Relaxed structures: P4/mmm K2PtCl4(100) on P-3m1 Ge2As2Te5(0001)

2 cells of K2PtCl4(100) on 4 of Ge2As2Te5(0001), with [010] along [1-100]; the film is strained by +2.1% and +1.5% in the plane and −0.7% along its normal. The learned potential PET-MAD placed the film on the substrate, for up to three pairs of terminations. DFT then relaxed up to 6 Å on each side of the interface, with the rest of the substrate held and the rest of the film rigid, and the same atoms of each slab alone.

The interface (16 As, 24 Cl, 16 Ge, 12 K, 6 Pt and 40 Te atoms), relaxed in r2SCAN+rVV10:
114
Lattice="0 7.1205 0 -8.222 0 0 0 0 67.2" pbc="T T F"
Te -6.165 1.187 7.254
Te -2.054 1.187 7.254
Te -8.221 4.747 7.254
Te -4.11 4.747 7.254
As -4.11 0.002 8.819
As 0.001 0.002 8.819
As -6.166 3.562 8.819
As -2.055 3.562 8.819
Te -8.218 2.375 10.645
Te -4.107 2.375 10.645
Te -6.162 5.935 10.645
Te -2.051 5.935 10.645
Ge -6.167 1.187 12.343
Ge -2.056 1.187 12.343
Ge -4.111 4.747 12.343
Ge 0 4.747 12.343
Te -4.111 0 14.116
Te 0 0 14.116
Te -6.167 3.56 14.116
Te -2.056 3.56 14.116
Ge -4.111 2.373 15.89
Ge 0 2.373 15.89
Ge -6.167 5.934 15.89
Ge -2.056 5.934 15.89
Te -6.167 1.187 17.591
Te -2.056 1.187 17.591
Te -4.111 4.747 17.591
Te 0 4.747 17.591
As -4.111 0 19.457
As 0 0 19.457
As -6.167 3.56 19.457
As -2.056 3.56 19.457
Te -4.111 2.373 20.991
Te 0 2.373 20.991
Te -6.167 5.934 20.991
Te -2.056 5.934 20.991
Te -6.167 1.187 24.127
Te -2.056 1.187 24.127
Te -4.111 4.747 24.127
Te 0 4.747 24.127
As -4.111 0 25.661
As 0 0 25.661
As -6.167 3.56 25.661
As -2.056 3.56 25.661
Te -4.111 2.373 27.527
Te 0 2.373 27.527
Te -6.167 5.934 27.527
Te -2.056 5.934 27.527
Ge -6.167 1.187 29.228
Ge -2.056 1.187 29.228
Ge -4.111 4.747 29.228
Ge 0 4.747 29.228
Te -4.111 0 31.002
Te 0 0 31.002
Te -6.167 3.56 31.002
Te -2.056 3.56 31.002
Ge -4.111 2.373 32.775
Ge 0 2.373 32.775
Ge -6.167 5.934 32.775
Ge -2.056 5.934 32.775
Te -6.168 1.165 34.505
Te -2.056 1.173 34.516
Te -4.11 4.733 34.497
Te -0.002 4.734 34.496
As -2.059 3.564 36.334
As -6.171 3.661 36.282
As -8.217 0.025 36.373
As -4.123 0.025 36.373
Te -8.18 2.365 37.845
Te -4.156 2.367 37.843
Te -6.168 5.925 37.931
Te -2.056 5.923 37.934
K -2.063 2.582 40.567
Cl -8.075 0.877 41.577
Cl -4.28 0.884 41.576
Cl -8.053 4.237 41.567
Cl -4.29 4.245 41.568
K -2.065 6.126 43.145
Pt -8.129 2.562 43.174
Pt -4.221 2.568 43.174
K -6.175 6.129 43.252
Cl -4.118 0.924 44.803
Cl -0.014 0.92 44.805
Cl -4.12 4.216 44.798
Cl -0.008 4.212 44.796
K -6.176 2.571 46.623
K -2.065 2.571 46.623
Cl -4.121 0.918 48.462
Cl -0.01 0.918 48.462
Cl -4.121 4.223 48.462
Cl -0.01 4.223 48.462
Pt -4.121 2.571 50.085
Pt -0.01 2.571 50.085
K -6.176 6.131 50.085
K -2.065 6.131 50.085
Cl -4.121 0.919 51.708
Cl -0.01 0.919 51.708
Cl -4.121 4.223 51.708
Cl -0.01 4.223 51.708
K -6.176 2.571 53.547
K -2.065 2.571 53.547
Cl -0.021 4.228 55.349
Cl -4.109 0.918 55.352
Cl -0.023 0.919 55.353
Cl -4.107 4.225 55.353
K -6.18 6.135 56.916
Pt -4.098 2.572 56.981
Pt -0.029 2.576 56.98
K -2.066 6.135 56.992
Cl -4.102 0.896 58.593
Cl -0.047 0.904 58.595
Cl -4.091 4.246 58.594
Cl -0.04 4.249 58.594
K -6.179 2.574 59.961

The strained slab of P4/mmm K2PtCl4(100) alone (24 Cl, 12 K and 6 Pt atoms), relaxed in r2SCAN+rVV10:
42
Lattice="0 7.1205 0 -8.222 0 0 0 0 33.6" pbc="T T F"
K -2.069 2.574 6.969
Cl -8.188 0.901 8.284
Cl -4.172 0.902 8.284
Cl -8.187 4.245 8.284
Cl -4.171 4.247 8.285
Pt -8.207 2.573 9.892
Pt -4.151 2.574 9.891
K -6.179 6.134 9.901
K -2.068 6.134 9.943
Cl -4.128 0.928 11.518
Cl -0.006 0.926 11.519
Cl -4.127 4.219 11.52
Cl -0.005 4.218 11.519
K -6.177 2.571 13.338
K -2.066 2.571 13.338
Cl -4.122 0.919 15.177
Cl -0.011 0.919 15.177
Cl -4.122 4.224 15.177
Cl -0.011 4.224 15.177
Pt -4.122 2.571 16.8
Pt -0.011 2.571 16.8
K -6.177 6.131 16.8
K -2.066 6.131 16.8
Cl -4.122 0.919 18.423
Cl -0.011 0.919 18.423
Cl -4.122 4.224 18.423
Cl -0.011 4.224 18.423
K -6.177 2.571 20.262
K -2.066 2.571 20.262
Cl -4.11 0.919 22.067
Cl -0.024 0.919 22.068
Cl -4.108 4.225 22.068
Cl -0.022 4.229 22.064
K -6.181 6.135 23.631
Pt -4.099 2.573 23.696
Pt -0.03 2.576 23.695
K -2.067 6.135 23.707
Cl -4.103 0.896 25.308
Cl -0.048 0.905 25.31
Cl -4.092 4.247 25.309
Cl -0.041 4.25 25.309
K -6.18 2.575 26.675
